Relaxed structures: P6/mmm LaZn5(0001) on R-3c LaAlO3(0001)

2 cells of LaZn5(0001) on 2 of LaAlO3(0001), with [11-20] along [2-1-10]; the film is strained by −1.1% and −1.1% in the plane and +1.0% along its normal. The learned potential PET-MAD placed the film on the substrate, for up to three pairs of terminations. DFT then relaxed up to 6 Å on each side of the interface, with the rest of the substrate held and the rest of the film rigid, and the same atoms of each slab alone.

The interface (18 Al, 24 La, 54 O and 30 Zn atoms), relaxed in r2SCAN+rVV10:
126
Lattice="-2.6748 4.6329 0 -8.0244 -4.6329 0 0 0 48" pbc="T T F"
O -5.95 2.6 7.356
La -5.327 -2.929 7.617
O -6.594 -0.942 7.781
O -9.304 -0.268 7.92
Al -8.057 -1.295 8.798
Al -5.385 3.041 8.895
O -2.523 -0.035 9.693
O -6.782 -2.535 9.755
O -9.333 -2.216 9.78
O -4.148 -2.184 9.817
La -10.658 -0.005 9.774
O -4.114 2.171 9.75
La -5.385 -0.006 9.861
O -7.773 -0.012 10.029
Al -2.652 1.532 10.748
Al -5.378 -3.07 10.941
O -5.556 -1.486 11.943
O -3.944 0.643 11.933
O -2.798 3.088 11.934
La -8.071 -1.582 11.99
La -2.634 -1.514 12.032
O -9.307 0.681 12.018
O -1.303 0.866 11.973
O -6.605 1.007 12.046
Al -5.362 0.017 13.063
Al 0 0.002 13.054
O -7.874 -3.089 14.152
La -5.35 -3.089 14.152
O -9.437 -0.902 14.152
O -4.087 -0.902 14.152
O -6.762 -0.642 14.152
O -1.413 -0.642 14.152
O -5.199 1.544 14.152
La -2.675 1.544 14.152
Al -8.024 -1.544 15.241
Al -2.675 -1.544 15.241
O -6.612 -2.186 16.33
O -8.175 0 16.33
La -5.35 0 16.33
O -2.825 0 16.33
La 0 0 16.33
O -6.612 2.186 16.33
O -1.262 2.186 16.33
O -3.937 2.447 16.33
Al -5.35 -3.089 17.419
Al -2.675 1.544 17.419
O -6.762 -3.73 18.508
La -8.024 -1.544 18.508
O -5.199 -1.544 18.508
La -2.675 -1.544 18.508
O -6.762 0.642 18.508
O -1.413 0.642 18.508
O -4.087 0.902 18.508
O -2.524 3.089 18.508
Al -5.35 0 19.597
Al 0 0 19.597
O -8.175 -3.089 20.686
La -5.35 -3.089 20.686
O -6.612 -0.902 20.686
O -9.287 -0.642 20.686
O -3.937 -0.642 20.686
O -5.5 1.544 20.686
La -2.675 1.544 20.686
O -3.937 3.73 20.686
Al -8.02 -1.544 21.792
Al -5.331 3.078 21.767
O -6.702 -2.422 22.842
La -5.378 -0.027 22.815
O -4.083 2.116 22.822
La -7.989 -4.604 22.873
O -9.419 -2.198 22.872
O -4.055 -2.184 22.919
O -7.874 0.004 22.89
O -2.483 -0.038 22.884
Al -2.648 1.53 23.951
Al -8.033 1.535 24.064
La -5.347 3.084 24.931
O -2.982 3.082 24.935
O -3.903 0.604 25.014
O -9.378 0.673 25.004
La -8.006 -1.577 25.096
O -5.478 -1.527 25.121
O -6.578 0.895 25.067
O -1.252 0.918 25.078
Al -5.32 0.026 25.939
Al -10.564 -0.193 26.071
O -9.303 -1.247 26.879
La -2.586 1.445 27.314
O -0.977 -0.222 27.443
O -4.851 0.446 27.515
La -5.417 0.117 29.807
La -2.659 4.445 29.763
Zn -5.483 -2.981 30.068
Zn -7.972 -1.765 30.111
Zn -2.796 -1.449 30.158
Zn -2.592 1.431 30.297
Zn -8.045 -0.032 32.091
Zn -6.719 2.252 32.2
Zn -4.046 2.287 32.199
Zn -6.698 -2.351 32.256
Zn -2.709 -0.037 32.303
Zn -1.359 2.324 32.267
Zn -8.034 -1.554 34.314
La -5.373 -0.039 34.288
Zn -8.049 1.489 34.312
Zn -5.364 3.046 34.323
La -2.697 4.605 34.295
Zn -2.716 1.514 34.355
Zn -6.707 -2.347 36.439
Zn -8.044 -0.035 36.44
Zn -2.695 -0.035 36.44
Zn -6.706 2.279 36.44
Zn -4.032 2.285 36.439
Zn -1.357 2.279 36.44
Zn -8.045 -1.578 38.512
Zn -8.048 1.511 38.512
Zn -2.698 1.511 38.512
Zn -5.37 3.055 38.512
La -5.37 -0.033 38.569
La -2.695 4.6 38.569
Zn -6.706 -2.344 40.71
Zn -8.044 -0.035 40.708
Zn -2.694 -0.035 40.708
Zn -6.71 2.281 40.709
Zn -4.031 2.289 40.71
Zn -1.36 2.28 40.709

The strained slab of P6/mmm LaZn5(0001) alone (6 La and 30 Zn atoms), relaxed in r2SCAN+rVV10:
36
Lattice="-2.6748 4.6329 0 -8.0244 -4.6329 0 0 0 24" pbc="T T F"
Zn -5.386 -3.1 6.659
Zn -8.047 -1.614 6.66
Zn -2.727 -1.565 6.66
La -5.391 -0.021 6.729
Zn -2.683 1.484 6.659
La -2.694 4.573 6.729
Zn -6.717 -2.357 8.807
Zn -8.054 -0.04 8.788
Zn -2.705 -0.04 8.807
Zn -6.717 2.277 8.807
Zn -4.042 2.276 8.788
Zn -1.367 2.275 8.807
Zn -8.042 -1.576 10.923
La -5.38 -0.04 10.871
Zn -8.067 1.495 10.924
Zn -2.718 1.497 10.924
Zn -5.366 3.055 10.923
La -2.705 4.592 10.87
Zn -6.716 -2.354 13.035
Zn -8.054 -0.041 13.037
Zn -2.704 -0.041 13.037
Zn -6.715 2.273 13.036
Zn -4.042 2.279 13.035
Zn -1.366 2.273 13.036
Zn -8.054 -1.584 15.109
Zn -8.057 1.505 15.108
Zn -2.708 1.505 15.108
Zn -5.38 3.049 15.109
La -5.379 -0.039 15.165
La -2.704 4.594 15.165
Zn -6.716 -2.35 17.307
Zn -8.053 -0.041 17.304
Zn -2.704 -0.041 17.304
Zn -6.719 2.274 17.305
Zn -4.041 2.283 17.307
Zn -1.369 2.274 17.305

The interface (18 Al, 24 La, 54 O and 30 Zn atoms), relaxed in r2SCAN+rVV10:
126
Lattice="-2.6748 4.6329 0 -8.0244 -4.6329 0 0 0 46.08" pbc="T T F"
O -5.95 2.6 6.99
La -5.327 -2.929 7.251
O -6.594 -0.942 7.415
O -9.304 -0.268 7.553
Al -8.057 -1.295 8.431
Al -5.385 3.041 8.528
O -2.523 -0.035 9.327
O -6.782 -2.535 9.389
O -9.333 -2.216 9.414
La -10.658 -0.005 9.408
O -4.114 2.171 9.384
O -4.148 -2.184 9.451
La -5.385 -0.006 9.494
O -7.773 -0.012 9.663
Al -2.652 1.532 10.382
Al -5.378 -3.07 10.574
La -8.071 -1.582 11.624
O -5.556 -1.486 11.577
O -3.944 0.643 11.566
O -1.303 0.866 11.606
O -2.798 3.088 11.567
La -2.634 -1.514 11.666
O -9.307 0.681 11.652
O -6.605 1.007 11.679
Al -5.362 0.017 12.697
Al 0 0.002 12.688
O -7.874 -3.089 13.786
La -5.35 -3.089 13.786
O -9.437 -0.902 13.786
O -4.087 -0.902 13.786
O -6.762 -0.642 13.786
O -1.413 -0.642 13.786
O -5.199 1.544 13.786
La -2.675 1.544 13.786
Al -8.024 -1.544 14.875
Al -2.675 -1.544 14.875
O -6.612 -2.186 15.964
O -8.175 0 15.964
La -5.35 0 15.964
O -2.825 0 15.964
La 0 0 15.964
O -6.612 2.186 15.964
O -1.262 2.186 15.964
O -3.937 2.447 15.964
Al -5.35 -3.089 17.053
Al -2.675 1.544 17.053
O -6.762 -3.73 18.142
La -8.024 -1.544 18.142
O -5.199 -1.544 18.142
La -2.675 -1.544 18.142
O -6.762 0.642 18.142
O -1.413 0.642 18.142
O -4.087 0.902 18.142
O -2.524 3.089 18.142
Al -5.35 0 19.23
Al 0 0 19.23
O -8.175 -3.089 20.319
La -5.35 -3.089 20.319
O -6.612 -0.902 20.319
O -9.287 -0.642 20.319
O -3.937 -0.642 20.319
O -5.5 1.544 20.319
La -2.675 1.544 20.319
O -3.937 3.73 20.319
Al -8.028 -1.539 21.41
Al -5.34 3.072 21.432
La -7.998 -4.604 22.471
O -6.739 -2.391 22.49
O -4.082 -2.199 22.516
O -7.924 0.011 22.495
La -5.372 -0.027 22.465
O -4.097 2.091 22.484
O -1.406 2.427 22.487
O -2.468 -0.037 22.561
Al -2.658 1.542 23.575
Al -5.374 -3.072 23.651
O -2.937 3.131 24.544
O -9.398 0.704 24.606
O -6.626 0.813 24.625
La -7.991 -1.461 24.675
O -5.439 -1.491 24.686
La -5.411 3.027 24.733
O -3.855 0.58 24.765
O -1.235 1.092 24.803
Al -2.671 4.575 25.64
Al -5.388 0.045 25.685
O -9.434 -0.967 26.636
O -1.381 -0.57 26.739
O -5.145 1.473 26.754
La -2.746 1.704 26.779
Zn -6.086 -1.76 27.734
Zn -8.529 -0.246 28.224
Zn -6.229 1.336 28.362
Zn -7.949 -3.057 28.724
Zn -4.089 -0.723 28.736
Zn -1.563 -0.428 28.679
Zn -8.084 -1.411 30.605
Zn -5.506 0.063 30.612
Zn -5.31 2.891 30.593
Zn -2.586 4.462 30.59
La -5.431 -3.022 30.84
La -2.627 1.391 30.827
Zn -4.04 -0.795 32.742
Zn -8.063 -3.118 32.75
Zn -9.391 -0.791 32.784
Zn -6.728 -0.778 32.77
Zn -5.379 1.521 32.783
Zn -4.035 3.821 32.772
Zn -8.056 -1.576 34.89
Zn -5.38 -0.031 34.888
La -8.055 1.515 34.883
La -2.706 1.515 34.883
Zn -5.382 3.057 34.89
Zn -2.705 4.602 34.888
Zn -8.061 -3.118 37.008
Zn -9.397 -0.804 37.008
Zn -6.718 -0.801 37.011
Zn -4.047 -0.804 37.008
Zn -5.386 1.514 37.008
Zn -4.043 3.832 37.011
Zn -8.055 -1.573 39.117
Zn -5.377 -0.029 39.119
La -8.054 1.515 39.128
La -2.705 1.515 39.128
Zn -5.38 3.06 39.117
Zn -2.703 4.604 39.119

The strained slab of P6/mmm LaZn5(0001) alone (6 La and 30 Zn atoms), relaxed in r2SCAN+rVV10:
36
Lattice="-2.6748 4.6329 0 -8.0244 -4.6329 0 0 0 24" pbc="T T F"
Zn -8.058 -3.111 6.652
Zn -9.396 -0.795 6.653
Zn -6.725 -0.788 6.685
Zn -4.046 -0.795 6.652
Zn -5.383 1.522 6.653
Zn -4.042 3.831 6.685
La -5.386 -3.105 8.696
La -2.705 1.517 8.695
Zn -8.041 -1.549 8.875
Zn -5.407 -0.028 8.874
Zn -5.36 3.073 8.875
Zn -2.726 4.594 8.874
Zn -8.058 -3.11 10.944
Zn -9.395 -0.793 10.947
Zn -4.045 -0.793 10.943
Zn -5.383 1.523 10.947
Zn -6.721 -0.794 10.96
Zn -4.046 3.84 10.96
Zn -8.059 -1.567 13.069
Zn -5.382 -0.022 13.067
La -8.057 1.525 13.062
La -2.708 1.525 13.062
Zn -5.384 3.066 13.069
Zn -2.708 4.611 13.067
Zn -8.063 -3.109 15.187
Zn -9.399 -0.794 15.187
Zn -6.72 -0.791 15.19
Zn -4.049 -0.794 15.187
Zn -1.371 -0.791 15.19
Zn -5.388 1.524 15.187
Zn -8.057 -1.564 17.296
Zn -2.707 -1.564 17.296
Zn -5.379 -0.02 17.298
La -8.056 1.525 17.307
La -2.707 1.525 17.307
Zn -2.705 4.613 17.298
